Relaxed structures from a DFT study of Zr(NMe2)4 adsorbed on amorphous Al2O3 with 7.2 F per nm²

They can include metastable forms and reference structures, such as a clean host or a free molecule. Learned potentials proposed many of the starting structures, and made any amorphous part.

A slab (Al72C8F16H36N4O106Zr), relaxed in r2SCAN+rVV10 with the first 104 atoms held:
243
Lattice="14.9465 0 0 -0.4733 14.8365 0 0 0 35" pbc="T T F"
H 10.179 3.767 5
H 2.469 11.185 5
H 1.038 0.044 5.199
H 8.275 7.462 5.199
H 3.041 3.541 5.731
H 10.277 10.959 5.731
O 0.355 0.411 5.761
O 10.582 3.503 5.829
O 7.592 7.829 5.761
O 2.872 10.921 5.829
H 12.92 3.476 6.071
H 5.21 10.895 6.071
O 3.419 3.941 6.52
O 10.655 11.36 6.52
H 5.532 0.909 6.611
H 12.769 8.327 6.611
O 12.959 4.206 6.703
H 6.51 6.627 6.696
O 5.249 11.624 6.703
H 13.746 14.045 6.696
O 0.907 3.279 6.923
O 9.609 5.759 6.856
O 8.144 10.697 6.923
O 1.899 13.177 6.856
O 2.869 1.349 7.008
O 5.553 1.782 7.013
O 10.105 8.767 7.008
O 12.79 9.2 7.013
O 9.796 0.95 7.106
Al 0.861 1.464 7.097
Al 9.611 2.621 7.104
O 7.967 3.343 7.13
Al 11.228 4.802 7.081
O 2.086 8.368 7.106
Al 8.097 8.883 7.097
Al 1.901 10.039 7.104
O 0.257 10.761 7.13
Al 3.518 12.22 7.081
O 6.423 5.827 7.281
O 13.659 13.245 7.281
Al 8.091 5.105 7.485
Al 0.382 12.523 7.485
Al 4.02 2.601 7.626
O 11.853 6.381 7.639
Al 11.257 10.019 7.626
O 4.143 13.8 7.639
O 14.057 1.818 7.656
O 6.348 9.236 7.656
Al 2.06 4.405 7.78
Al 10.14 7.227 7.85
Al 9.296 11.824 7.78
Al 2.43 14.646 7.85
Al 14.329 3.701 7.858
Al 6.62 11.12 7.858
O 3.364 5.818 8.201
O 10.601 13.236 8.201
Al 6.812 2.434 8.336
O 10.482 3.667 8.326
Al 14.049 9.853 8.336
O 2.772 11.086 8.326
Al 10.332 0.011 8.432
O 1.192 0.202 8.424
Al 2.622 7.429 8.432
O 8.428 7.62 8.424
O 5.396 3.583 8.509
O 0.506 5.039 8.528
Al 5.085 5.312 8.5
O 12.633 11.001 8.509
O 7.743 12.458 8.528
Al 12.322 12.73 8.5
O 2.82 3.28 8.972
O 10.057 10.698 8.972
Al 12.64 7.015 9.114
Al 4.93 14.433 9.114
O 6.635 0.832 9.174
Al 13.199 1.683 9.16
O 8.344 5.219 9.245
O 13.872 8.251 9.174
Al 5.489 9.102 9.16
O 0.634 12.637 9.245
O 11.574 0.961 9.329
O 3.864 8.38 9.329
O 13.266 3.426 9.36
O 5.556 10.844 9.36
O 3.74 0.205 9.503
O 10.977 7.623 9.503
O 8.234 2.634 9.619
O 0.524 10.053 9.619
Al 7.493 6.851 9.739
O 1.411 7.275 9.674
Al -0.216 14.27 9.739
O 8.648 14.694 9.674
Al 9.451 3.925 9.782
Al 1.741 11.344 9.782
O 5.783 6.028 9.955
O 13.02 13.446 9.955
O 13.334 5.786 10.122
O 5.624 13.205 10.122
Al 0.323 5.853 10.183
Al 7.559 13.271 10.183
O 14.385 0.993 10.252
O 6.675 8.411 10.252
Al 7.978 1.094 10.604
Al 0.268 8.512 10.604
Al 2.641 3.565 10.679
Al 12.522 4.331 10.685
Al 9.869 10.99 10.686
Al 4.821 11.752 10.701
O 10.739 4.408 10.888
O 3.051 11.831 10.858
Al 2.87 0.298 11.048
Al 11.032 0.935 11.048
Al 10.115 7.735 11.044
Al 3.324 8.349 11.039
O 1.095 4.442 11.2
O 8.534 6.927 11.226
O 8.328 11.87 11.217
O 0.799 14.374 11.235
O 9.529 1.714 11.539
O 2.774 2.002 11.467
O 1.827 9.121 11.52
O 9.97 9.424 11.476
O 3.974 4.279 11.648
O -0.035 7.119 11.649
O 7.207 14.535 11.647
O 12.354 1.99 11.672
Al 5.181 5.695 11.681
O 4.631 9.408 11.656
O 11.194 11.693 11.671
Al 12.424 13.096 11.69
Al 13.999 1.216 11.915
Al 6.265 8.659 11.904
O 3.698 6.889 11.982
O 10.934 14.312 11.989
O 11.174 6.808 12.111
O 3.48 14.239 12.117
O 5.429 1.957 12.289
O 6.668 4.78 12.308
O 12.59 9.356 12.325
O 13.888 12.161 12.318
O 12.682 4.539 12.504
O 4.971 11.951 12.51
O 6.184 7.08 12.59
O 13.428 14.475 12.611
Al 10.841 4.999 12.697
Al 7.782 6.262 12.747
F 1.421 12.416 12.706
Al 3.192 12.451 12.71
Al 0.086 13.629 12.794
Al 3.756 2.844 12.914
Al 0.68 3.872 12.94
F 9.084 5.01 12.929
O 6.685 9.975 12.945
Al 10.948 10.244 12.949
O 14.397 2.562 12.957
Al 7.893 11.281 12.965
Al 6.413 3.219 13.054
Al 13.618 10.607 13.071
Al 4.891 0.475 13.173
Al 12.084 7.879 13.219
Al 1.69 9.567 13.248
Al 9.395 2.144 13.283
Al 4.783 10.281 13.323
Al 12.501 2.818 13.365
Al 0.199 7.064 13.389
Al 7.415 14.387 13.378
O 10.75 3.225 13.476
O 0.032 9.708 13.545
O 3.017 10.649 13.486
O 2.087 3.146 13.643
O 7.787 2.459 13.663
Al 3.443 7.181 13.725
O 9.296 10.55 13.689
Al 10.647 14.584 13.725
O 0.045 5.293 13.772
O 7.272 12.673 13.84
O 9.464 0.372 13.854
O 1.792 7.802 13.864
F 5.018 3.674 14.043
O 8.663 7.2 14.046
O 13.474 7.163 14.033
O 5.761 14.596 14.018
O 1.019 14.655 13.992
O 3.729 1.407 14.072
Al 13.149 5.391 14.109
O 10.896 8.782 14.098
F 12.233 11.056 14.078
F 12.125 1.154 14.177
F 4.431 8.584 14.154
O 11.319 5.738 14.371
Al 2.016 1.472 14.541
Al 5.454 12.857 14.54
O 3.534 13.121 14.461
F 3.813 5.901 14.676
Al 9.209 8.894 14.664
F 10.992 13.311 14.693
F 13.03 3.768 14.857
F 5.268 11.074 14.85
F 0.498 12.44 14.963
Al 9.79 6.26 15.136
Al 1.873 13.478 15.193
F 0.954 1.96 15.738
F 9.019 4.976 15.839
F 8.075 9.439 15.765
H 7.489 0.111 16.132
F 2.777 0.17 16.106
F 9.962 7.629 16.15
H 7.948 13.425 16.113
H 3.251 11.019 16.175
H 4.298 3.136 16.405
N 5.861 13.183 16.462
H 1.546 10.798 16.579
C 7.118 13.962 16.585
H 6.883 11.322 16.76
C 2.479 11.277 16.9
H 2.885 2.265 17.04
N 2.296 12.734 16.962
H 6.654 2.221 17.157
C 3.922 2.525 17.235
H 5.196 11.306 17.246
C 6.094 11.923 17.224
Zr 4.028 14.173 17.328
N 4.74 1.342 17.429
H 0.267 12.576 17.577
H 7.382 14.094 17.639
C 6.061 1.704 17.922
H 2.743 10.854 17.876
C 1.206 13.03 17.915
H 1.044 14.107 17.997
H 3.944 3.15 18.137
H 6.62 0.821 18.247
H 6.392 12.158 18.249
H 5.986 2.366 18.793
H 1.437 12.638 18.91
H 4.104 11.758 19.143
N 4.158 13.864 19.34
C 4.114 12.529 19.913
H 4.576 1.025 19.995
C 4.605 0.018 20.403
H 4.99 12.345 20.549
H 3.222 12.391 20.538
H 3.247 14.72 21.039
H 5.013 14.762 21.052

A slab (Al72C8F16H36N4O106Zr), relaxed in r2SCAN+rVV10 with the first 104 atoms held:
243
Lattice="14.9465 0 0 -0.4733 14.8365 0 0 0 35" pbc="T T F"
H 10.179 3.767 5
H 2.469 11.185 5
H 1.038 0.044 5.199
H 8.275 7.462 5.199
H 3.041 3.541 5.731
H 10.277 10.959 5.731
O 0.355 0.411 5.761
O 10.582 3.503 5.829
O 7.592 7.829 5.761
O 2.872 10.921 5.829
H 12.92 3.476 6.071
H 5.21 10.895 6.071
O 3.419 3.941 6.52
O 10.655 11.36 6.52
H 5.532 0.909 6.611
H 12.769 8.327 6.611
O 12.959 4.206 6.703
H 6.51 6.627 6.696
O 5.249 11.624 6.703
H 13.746 14.045 6.696
O 0.907 3.279 6.923
O 9.609 5.759 6.856
O 8.144 10.697 6.923
O 1.899 13.177 6.856
O 2.869 1.349 7.008
O 5.553 1.782 7.013
O 10.105 8.767 7.008
O 12.79 9.2 7.013
O 9.796 0.95 7.106
Al 0.861 1.464 7.097
Al 9.611 2.621 7.104
O 7.967 3.343 7.13
Al 11.228 4.802 7.081
O 2.086 8.368 7.106
Al 8.097 8.883 7.097
Al 1.901 10.039 7.104
O 0.257 10.761 7.13
Al 3.518 12.22 7.081
O 6.423 5.827 7.281
O 13.659 13.245 7.281
Al 8.091 5.105 7.485
Al 0.382 12.523 7.485
Al 4.02 2.601 7.626
O 11.853 6.381 7.639
Al 11.257 10.019 7.626
O 4.143 13.8 7.639
O 14.057 1.818 7.656
O 6.348 9.236 7.656
Al 2.06 4.405 7.78
Al 10.14 7.227 7.85
Al 9.296 11.824 7.78
Al 2.43 14.646 7.85
Al 14.329 3.701 7.858
Al 6.62 11.12 7.858
O 3.364 5.818 8.201
O 10.601 13.236 8.201
Al 6.812 2.434 8.336
O 10.482 3.667 8.326
Al 14.049 9.853 8.336
O 2.772 11.086 8.326
Al 10.332 0.011 8.432
O 1.192 0.202 8.424
Al 2.622 7.429 8.432
O 8.428 7.62 8.424
O 5.396 3.583 8.509
O 0.506 5.039 8.528
Al 5.085 5.312 8.5
O 12.633 11.001 8.509
O 7.743 12.458 8.528
Al 12.322 12.73 8.5
O 2.82 3.28 8.972
O 10.057 10.698 8.972
Al 12.64 7.015 9.114
Al 4.93 14.433 9.114
O 6.635 0.832 9.174
Al 13.199 1.683 9.16
O 8.344 5.219 9.245
O 13.872 8.251 9.174
Al 5.489 9.102 9.16
O 0.634 12.637 9.245
O 11.574 0.961 9.329
O 3.864 8.38 9.329
O 13.266 3.426 9.36
O 5.556 10.844 9.36
O 3.74 0.205 9.503
O 10.977 7.623 9.503
O 8.234 2.634 9.619
O 0.524 10.053 9.619
Al 7.493 6.851 9.739
O 1.411 7.275 9.674
Al -0.216 14.27 9.739
O 8.648 14.694 9.674
Al 9.451 3.925 9.782
Al 1.741 11.344 9.782
O 5.783 6.028 9.955
O 13.02 13.446 9.955
O 13.334 5.786 10.122
O 5.624 13.205 10.122
Al 0.323 5.853 10.183
Al 7.559 13.271 10.183
O 14.385 0.993 10.252
O 6.675 8.411 10.252
Al 7.978 1.094 10.604
Al 0.268 8.512 10.604
Al 2.646 3.59 10.675
Al 12.529 4.333 10.7
Al 9.838 10.955 10.682
Al 4.834 11.75 10.69
O 3.091 11.829 10.814
O 10.74 4.396 10.89
Al 2.829 0.341 11.037
Al 11.034 0.905 11.039
Al 10.114 7.696 11.049
Al 3.312 8.373 11.034
O 1.119 4.475 11.202
O 8.528 6.899 11.231
O 8.305 11.85 11.211
O 0.781 14.368 11.252
O 9.546 1.701 11.519
O 2.676 2.04 11.51
O 1.814 9.136 11.539
O 9.934 9.387 11.473
O -0.025 7.114 11.649
O 7.199 14.545 11.649
O 12.36 1.927 11.665
O 3.98 4.273 11.658
Al 5.182 5.695 11.691
O 4.618 9.437 11.67
O 11.15 11.65 11.668
Al 12.364 13.063 11.667
Al 14.022 1.161 11.919
Al 6.259 8.672 11.91
O 3.7 6.912 11.965
O 10.895 14.268 11.974
O 11.158 6.77 12.127
O 3.379 14.248 12.12
O 12.567 9.285 12.32
O 13.782 12.064 12.255
O 5.276 1.899 12.39
O 6.641 4.748 12.353
F 1.296 12.122 12.352
O 12.693 4.504 12.508
O 4.934 11.992 12.514
O 6.195 7.081 12.581
O 13.409 14.401 12.563
Al 10.901 4.982 12.729
Al 3.047 12.449 12.65
Al 0.015 13.429 12.685
Al 7.785 6.227 12.754
O 14.431 2.567 12.853
Al 3.689 2.829 12.941
Al 0.688 3.872 12.914
F 9.107 4.984 12.947
Al 10.915 10.187 12.939
O 6.648 10.011 12.955
Al 7.902 11.289 12.969
Al 6.344 3.16 13.054
Al 13.561 10.542 13.062
Al 9.409 2.141 13.25
Al 12.08 7.809 13.24
Al 4.727 0.41 13.321
Al 12.521 2.817 13.28
Al 1.657 9.6 13.266
Al 0.191 6.997 13.383
Al 4.757 10.291 13.367
Al 7.414 14.492 13.39
O 7.744 2.32 13.511
O 10.76 3.204 13.49
O 2.996 10.697 13.502
O 0.023 9.798 13.631
Al 3.443 7.227 13.695
O 9.276 10.515 13.695
Al 10.668 14.578 13.715
O 2.127 3.343 13.772
O 0.066 5.251 13.835
O 7.261 12.725 13.775
O 9.493 0.386 13.867
O 1.776 7.802 13.859
O 13.497 7.168 14.046
O 5.744 14.608 14.043
F 12.169 1.128 14.128
F 4.995 3.63 14.103
O 8.652 7.15 14.07
O 10.873 8.729 14.095
F 12.184 11.001 14.072
Al 5.413 12.833 14.11
O 3.558 1.41 14.158
F 4.415 8.638 14.163
O 0.816 13.784 14.151
O 11.345 5.712 14.429
O 3.597 13.257 14.356
Al 13.216 5.423 14.532
F 3.987 5.992 14.618
Al 9.191 8.852 14.674
F 11.035 13.323 14.701
F 13.06 3.567 14.849
F 5.282 11.223 14.867
Al 2.166 1.982 15.106
F 0.425 1.848 15.194
Al 9.789 6.221 15.154
Al 2.072 13.615 15.28
H 2.175 4.923 15.711
F 8.039 9.373 15.754
F 9.069 4.915 15.878
F 2.43 0.373 16.07
H 3.728 4.314 16.222
H 0.615 6.497 16.243
F 9.959 7.588 16.174
N 13.751 5.397 16.417
C 2.68 4.393 16.518
H 14.123 7.492 16.517
H 11.617 0.835 16.635
F 1.969 12.565 16.558
H 13.366 14.626 16.627
H 11.507 2.596 16.742
N 2.072 3.064 16.719
Zr 14.68 3.304 16.84
C 14.609 6.545 16.775
H 11.841 4.666 17.026
N 13.412 1.791 17.144
H 12.023 6.421 17.14
C 11.969 1.714 17.189
C 12.543 5.465 17.278
C 14.058 0.52 17.415
H 2.644 4.993 17.431
H 0.201 0.632 17.453
H 3.76 2.24 17.722
H -0.132 6.561 17.846
C 2.7 2.447 17.908
H 2.215 1.507 18.163
H 11.599 1.618 18.219
H 12.812 5.372 18.333
H 13.74 0.106 18.38
H 1.279 5.23 18.748
H 2.633 3.119 18.765
N 14.79 3.675 18.861
H 13.411 2.221 19.509
C 0.671 4.697 19.478
C 14.065 2.987 19.917
H 0.055 5.442 20.003
H 1.351 4.266 20.226
H 13.452 3.694 20.496
H 14.758 2.513 20.627

A slab (Al72C8F16H36N4O106Zr), relaxed in r2SCAN+rVV10 with the first 104 atoms held:
243
Lattice="14.9465 0 0 -0.4733 14.8365 0 0 0 35" pbc="T T F"
H 10.179 3.767 5
H 2.469 11.185 5
H 1.038 0.044 5.199
H 8.275 7.462 5.199
H 3.041 3.541 5.731
H 10.277 10.959 5.731
O 0.355 0.411 5.761
O 10.582 3.503 5.829
O 7.592 7.829 5.761
O 2.872 10.921 5.829
H 12.92 3.476 6.071
H 5.21 10.895 6.071
O 3.419 3.941 6.52
O 10.655 11.36 6.52
H 5.532 0.909 6.611
H 12.769 8.327 6.611
O 12.959 4.206 6.703
H 6.51 6.627 6.696
O 5.249 11.624 6.703
H 13.746 14.045 6.696
O 0.907 3.279 6.923
O 9.609 5.759 6.856
O 8.144 10.697 6.923
O 1.899 13.177 6.856
O 2.869 1.349 7.008
O 5.553 1.782 7.013
O 10.105 8.767 7.008
O 12.79 9.2 7.013
O 9.796 0.95 7.106
Al 0.861 1.464 7.097
Al 9.611 2.621 7.104
O 7.967 3.343 7.13
Al 11.228 4.802 7.081
O 2.086 8.368 7.106
Al 8.097 8.883 7.097
Al 1.901 10.039 7.104
O 0.257 10.761 7.13
Al 3.518 12.22 7.081
O 6.423 5.827 7.281
O 13.659 13.245 7.281
Al 8.091 5.105 7.485
Al 0.382 12.523 7.485
Al 4.02 2.601 7.626
O 11.853 6.381 7.639
Al 11.257 10.019 7.626
O 4.143 13.8 7.639
O 14.057 1.818 7.656
O 6.348 9.236 7.656
Al 2.06 4.405 7.78
Al 10.14 7.227 7.85
Al 9.296 11.824 7.78
Al 2.43 14.646 7.85
Al 14.329 3.701 7.858
Al 6.62 11.12 7.858
O 3.364 5.818 8.201
O 10.601 13.236 8.201
Al 6.812 2.434 8.336
O 10.482 3.667 8.326
Al 14.049 9.853 8.336
O 2.772 11.086 8.326
Al 10.332 0.011 8.432
O 1.192 0.202 8.424
Al 2.622 7.429 8.432
O 8.428 7.62 8.424
O 5.396 3.583 8.509
O 0.506 5.039 8.528
Al 5.085 5.312 8.5
O 12.633 11.001 8.509
O 7.743 12.458 8.528
Al 12.322 12.73 8.5
O 2.82 3.28 8.972
O 10.057 10.698 8.972
Al 12.64 7.015 9.114
Al 4.93 14.433 9.114
O 6.635 0.832 9.174
Al 13.199 1.683 9.16
O 8.344 5.219 9.245
O 13.872 8.251 9.174
Al 5.489 9.102 9.16
O 0.634 12.637 9.245
O 11.574 0.961 9.329
O 3.864 8.38 9.329
O 13.266 3.426 9.36
O 5.556 10.844 9.36
O 3.74 0.205 9.503
O 10.977 7.623 9.503
O 8.234 2.634 9.619
O 0.524 10.053 9.619
Al 7.493 6.851 9.739
O 1.411 7.275 9.674
Al -0.216 14.27 9.739
O 8.648 14.694 9.674
Al 9.451 3.925 9.782
Al 1.741 11.344 9.782
O 5.783 6.028 9.955
O 13.02 13.446 9.955
O 13.334 5.786 10.122
O 5.624 13.205 10.122
Al 0.323 5.853 10.183
Al 7.559 13.271 10.183
O 14.385 0.993 10.252
O 6.675 8.411 10.252
Al 7.978 1.094 10.604
Al 0.268 8.512 10.604
Al 2.644 3.547 10.679
Al 12.519 4.333 10.681
Al 9.868 10.991 10.684
Al 4.777 11.764 10.704
O 10.741 4.406 10.886
O 2.991 11.856 10.903
Al 11.022 0.938 11.043
Al 10.109 7.732 11.04
Al 3.341 8.331 11.041
Al 2.904 0.275 11.062
O 1.095 4.438 11.184
O 8.533 6.92 11.226
O 8.344 11.878 11.217
O 0.817 14.363 11.256
O 9.531 1.726 11.538
O 2.754 1.983 11.488
O 1.846 9.108 11.505
O 9.966 9.423 11.47
O 3.978 4.251 11.645
O -0.035 7.111 11.641
O 7.226 14.532 11.643
O 12.349 2.005 11.668
Al 5.186 5.684 11.683
O 4.632 9.382 11.678
O 11.212 11.681 11.663
Al 12.412 13.098 11.681
Al 13.974 1.227 11.906
Al 6.269 8.653 11.906
O 3.7 6.861 11.978
O 10.924 14.314 11.972
O 11.171 6.797 12.099
O 3.456 14.232 12.188
O 6.655 4.76 12.325
O 12.585 9.326 12.274
O 13.916 12.171 12.314
O 5.401 1.922 12.356
O 12.694 4.539 12.502
O 4.978 11.921 12.478
O 6.188 7.068 12.586
O 13.392 14.473 12.565
Al 10.84 5.001 12.693
Al 7.782 6.251 12.749
Al 0.062 13.676 12.771
Al 3.791 2.825 12.904
Al 0.655 3.908 12.895
F 9.083 4.998 12.913
O 6.719 9.966 12.925
Al 10.945 10.231 12.939
Al 3.215 12.47 12.88
O 14.414 2.556 12.962
Al 13.617 10.579 12.982
Al 7.907 11.284 12.968
Al 6.41 3.199 13.085
F 1.416 12.553 13.068
Al 12.081 7.866 13.203
Al 1.726 9.55 13.229
Al 4.889 0.411 13.284
Al 9.41 2.149 13.287
Al 4.815 10.299 13.337
Al 12.498 2.827 13.371
Al 0.202 7.078 13.378
Al 7.464 14.403 13.374
O 10.758 3.236 13.48
O 0.047 9.694 13.451
O 3.027 10.652 13.514
O 2.06 3.184 13.625
O 7.803 2.458 13.653
Al 3.458 7.173 13.722
O 9.313 10.551 13.69
Al 10.684 14.589 13.72
O 0.044 5.304 13.765
O 1.801 7.791 13.843
O 9.509 0.384 13.856
O 7.341 12.692 13.857
O 8.674 7.19 14.038
O 13.479 7.175 14.026
F 12.271 11.015 14.043
O 5.853 14.635 14.038
O 3.666 1.375 14.086
F 4.997 3.653 14.063
Al 13.148 5.404 14.108
O 10.902 8.774 14.082
O 0.643 14.798 14.135
F 12.159 1.166 14.163
F 4.442 8.572 14.155
Al 1.97 1.548 14.354
O 11.328 5.747 14.363
O 3.766 13.093 14.523
Al 5.587 12.879 14.62
F 11.103 13.287 14.617
F 3.799 5.883 14.669
Al 9.21 8.892 14.657
F 5.406 11.046 14.845
H 0.244 11.704 14.783
F 13.049 3.777 14.855
Al 9.797 6.264 15.138
F 8.053 9.415 15.738
H 13.777 12.344 15.684
F 9.039 4.968 15.826
C -0.169 11.894 15.772
F 1.272 1.692 15.912
H 1.446 9.978 15.861
Al 0.522 14.562 15.969
F 9.971 7.642 16.139
H 2.757 8.816 16.152
H -0.311 10.921 16.252
F 2.282 14.713 16.357
F 14.391 0.021 16.511
H 5.399 0.326 16.488
N 0.743 12.754 16.535
N 5.625 13.148 16.494
H 7.149 0.173 16.582
C 2.199 9.66 16.58
Zr 3.244 12.747 16.678
N 3.085 10.738 16.917
H 6.726 11.363 16.861
C 5.732 14.556 16.913
H 7.661 12.85 17.006
H 4.877 9.608 17.059
C 6.679 12.398 17.198
H 1.67 9.269 17.462
C 4.227 10.242 17.674
C 0.281 12.682 17.945
H 14.142 12.81 18.002
H 5.686 14.631 18.002
H 4.837 11.064 18.058
H 3.868 0.641 18.277
H 6.519 12.418 18.283
H 0.544 11.711 18.381
H 3.898 9.661 18.547
N 3.258 13.399 18.639
H 0.752 13.457 18.55
C 3.286 14.776 19.1
H 2.986 11.486 19.494
H 2.826 0.187 19.631
H 4.58 0.111 19.81
C 3.127 12.523 19.792
H 4.008 12.581 20.448
H 2.257 12.813 20.399

A slab (Al72C8F16H36N4O106Zr), relaxed in r2SCAN+rVV10 with the first 104 atoms held:
243
Lattice="14.9465 0 0 -0.4733 14.8365 0 0 0 35" pbc="T T F"
H 10.179 3.767 5
H 2.469 11.185 5
H 1.038 0.044 5.199
H 8.275 7.462 5.199
H 3.041 3.541 5.731
H 10.277 10.959 5.731
O 0.355 0.411 5.761
O 10.582 3.503 5.829
O 7.592 7.829 5.761
O 2.872 10.921 5.829
H 12.92 3.476 6.071
H 5.21 10.895 6.071
O 3.419 3.941 6.52
O 10.655 11.36 6.52
H 5.532 0.909 6.611
H 12.769 8.327 6.611
O 12.959 4.206 6.703
H 6.51 6.627 6.696
O 5.249 11.624 6.703
H 13.746 14.045 6.696
O 0.907 3.279 6.923
O 9.609 5.759 6.856
O 8.144 10.697 6.923
O 1.899 13.177 6.856
O 2.869 1.349 7.008
O 5.553 1.782 7.013
O 10.105 8.767 7.008
O 12.79 9.2 7.013
O 9.796 0.95 7.106
Al 0.861 1.464 7.097
Al 9.611 2.621 7.104
O 7.967 3.343 7.13
Al 11.228 4.802 7.081
O 2.086 8.368 7.106
Al 8.097 8.883 7.097
Al 1.901 10.039 7.104
O 0.257 10.761 7.13
Al 3.518 12.22 7.081
O 6.423 5.827 7.281
O 13.659 13.245 7.281
Al 8.091 5.105 7.485
Al 0.382 12.523 7.485
Al 4.02 2.601 7.626
O 11.853 6.381 7.639
Al 11.257 10.019 7.626
O 4.143 13.8 7.639
O 14.057 1.818 7.656
O 6.348 9.236 7.656
Al 2.06 4.405 7.78
Al 10.14 7.227 7.85
Al 9.296 11.824 7.78
Al 2.43 14.646 7.85
Al 14.329 3.701 7.858
Al 6.62 11.12 7.858
O 3.364 5.818 8.201
O 10.601 13.236 8.201
Al 6.812 2.434 8.336
O 10.482 3.667 8.326
Al 14.049 9.853 8.336
O 2.772 11.086 8.326
Al 10.332 0.011 8.432
O 1.192 0.202 8.424
Al 2.622 7.429 8.432
O 8.428 7.62 8.424
O 5.396 3.583 8.509
O 0.506 5.039 8.528
Al 5.085 5.312 8.5
O 12.633 11.001 8.509
O 7.743 12.458 8.528
Al 12.322 12.73 8.5
O 2.82 3.28 8.972
O 10.057 10.698 8.972
Al 12.64 7.015 9.114
Al 4.93 14.433 9.114
O 6.635 0.832 9.174
Al 13.199 1.683 9.16
O 8.344 5.219 9.245
O 13.872 8.251 9.174
Al 5.489 9.102 9.16
O 0.634 12.637 9.245
O 11.574 0.961 9.329
O 3.864 8.38 9.329
O 13.266 3.426 9.36
O 5.556 10.844 9.36
O 3.74 0.205 9.503
O 10.977 7.623 9.503
O 8.234 2.634 9.619
O 0.524 10.053 9.619
Al 7.493 6.851 9.739
O 1.411 7.275 9.674
Al -0.216 14.27 9.739
O 8.648 14.694 9.674
Al 9.451 3.925 9.782
Al 1.741 11.344 9.782
O 5.783 6.028 9.955
O 13.02 13.446 9.955
O 13.334 5.786 10.122
O 5.624 13.205 10.122
Al 0.323 5.853 10.183
Al 7.559 13.271 10.183
O 14.385 0.993 10.252
O 6.675 8.411 10.252
Al 7.978 1.094 10.604
Al 0.268 8.512 10.604
Al 2.641 3.567 10.671
Al 12.522 4.328 10.684
Al 9.879 10.992 10.687
Al 4.775 11.766 10.708
O 10.742 4.417 10.885
O 2.991 11.842 10.904
Al 11.017 0.941 11.042
Al 10.126 7.733 11.047
Al 3.324 8.357 11.045
Al 2.907 0.291 11.059
O 1.104 4.42 11.227
O 8.541 6.937 11.225
O 8.352 11.875 11.223
O 0.833 14.363 11.232
O 9.524 1.727 11.542
O 2.768 2.006 11.469
O 1.814 9.115 11.541
O 10.02 9.425 11.47
O -0.017 7.102 11.65
O 7.23 14.522 11.644
O 12.344 2.013 11.651
O 3.969 4.273 11.653
Al 5.186 5.704 11.684
O 4.631 9.401 11.669
O 11.227 11.684 11.659
Al 12.412 13.103 11.676
Al 13.97 1.229 11.905
Al 6.268 8.664 11.902
O 3.698 6.888 11.977
O 10.922 14.316 11.967
O 11.202 6.812 12.103
O 3.497 14.221 12.14
O 5.522 1.95 12.197
O 6.674 4.794 12.3
O 12.683 9.341 12.302
O 13.93 12.185 12.303
O 12.697 4.542 12.502
O 4.978 11.943 12.487
O 6.19 7.086 12.596
O 13.393 14.472 12.554
Al 10.85 5.011 12.693
Al 0.075 13.674 12.718
Al 7.793 6.275 12.751
Al 3.784 2.826 12.876
F 9.095 5.024 12.921
O 6.717 9.976 12.924
Al 10.98 10.246 12.937
Al 3.218 12.483 12.887
O 14.387 2.547 12.97
Al 6.448 3.221 13.026
Al 0.71 3.808 12.97
Al 13.659 10.621 13.044
Al 7.921 11.281 12.981
Al 5.025 0.453 13.089
F 1.425 12.565 13.07
Al 12.137 7.875 13.2
Al 9.407 2.157 13.293
Al 1.712 9.576 13.27
Al 4.83 10.313 13.327
Al 12.492 2.827 13.357
Al 0.248 6.982 13.38
Al 7.483 14.37 13.375
O 10.756 3.248 13.471
O 3.046 10.656 13.502
O 7.817 2.51 13.685
Al 3.458 7.19 13.723
O 0.103 9.892 13.664
O 9.335 10.541 13.677
Al 10.665 14.577 13.716
O 2.092 3.061 13.756
O 0.075 5.238 13.79
O 9.496 0.389 13.853
O 3.808 1.357 13.922
O 1.791 7.799 13.862
O 7.346 12.675 13.884
F 5.027 3.629 14.004
O 13.526 7.144 14.016
O 8.7 7.208 14.037
F 12.275 11.058 14.049
O 5.856 14.615 14
F 12.117 1.17 14.132
Al 13.161 5.38 14.11
O 10.953 8.788 14.074
O 0.638 14.818 14.057
F 4.436 8.584 14.162
O 11.348 5.748 14.367
Al 2.207 1.397 14.594
F 3.792 5.87 14.633
Al 5.562 12.891 14.645
O 3.721 13.086 14.567
F 10.963 13.225 14.581
Al 9.257 8.9 14.66
F 5.398 11.065 14.845
F 13.038 3.759 14.861
Al 9.82 6.273 15.137
H 0.552 11.861 15.298
F 8.112 9.434 15.747
H 3.237 10.621 15.702
Al -0.118 14.755 15.669
F 0.814 1.633 15.839
F 13.186 14.647 15.785
F 9.059 4.993 15.851
F 2.914 0.517 16.014
F 10.015 7.656 16.127
H 13.992 12.137 16.215
C 0.144 12.135 16.275
H 6.109 0.53 16.381
N 5.61 13.241 16.515
H 7.237 14.632 16.534
C 3.066 10.35 16.741
N 0.688 13.44 16.714
Zr 3.208 13.369 16.686
H 2.139 9.755 16.784
C 6.187 14.555 16.857
H 0.436 11.349 16.976
H 7.374 12.127 16.966
H 3.891 9.696 17.06
H 5.868 11.233 17.162
C 6.33 12.209 17.291
N 2.97 11.534 17.577
H 6.168 14.712 17.937
H 3.025 1.49 17.966
C 0.237 13.682 18.107
H 14.088 13.662 18.18
H 6.332 12.458 18.355
N 3.433 14.466 18.428
H 0.6 14.65 18.457
C 3.635 1.022 18.733
H 4.565 1.601 18.832
H 0.631 12.917 18.778
H 1.661 10.563 18.918
C 2.593 11.148 18.921
H 4.485 12.87 19.338
H 3.366 10.511 19.377
C 4.173 13.893 19.544
H 2.447 12.014 19.562
H 3.106 1.106 19.694
H 5.073 14.48 19.772
H 3.562 13.886 20.459
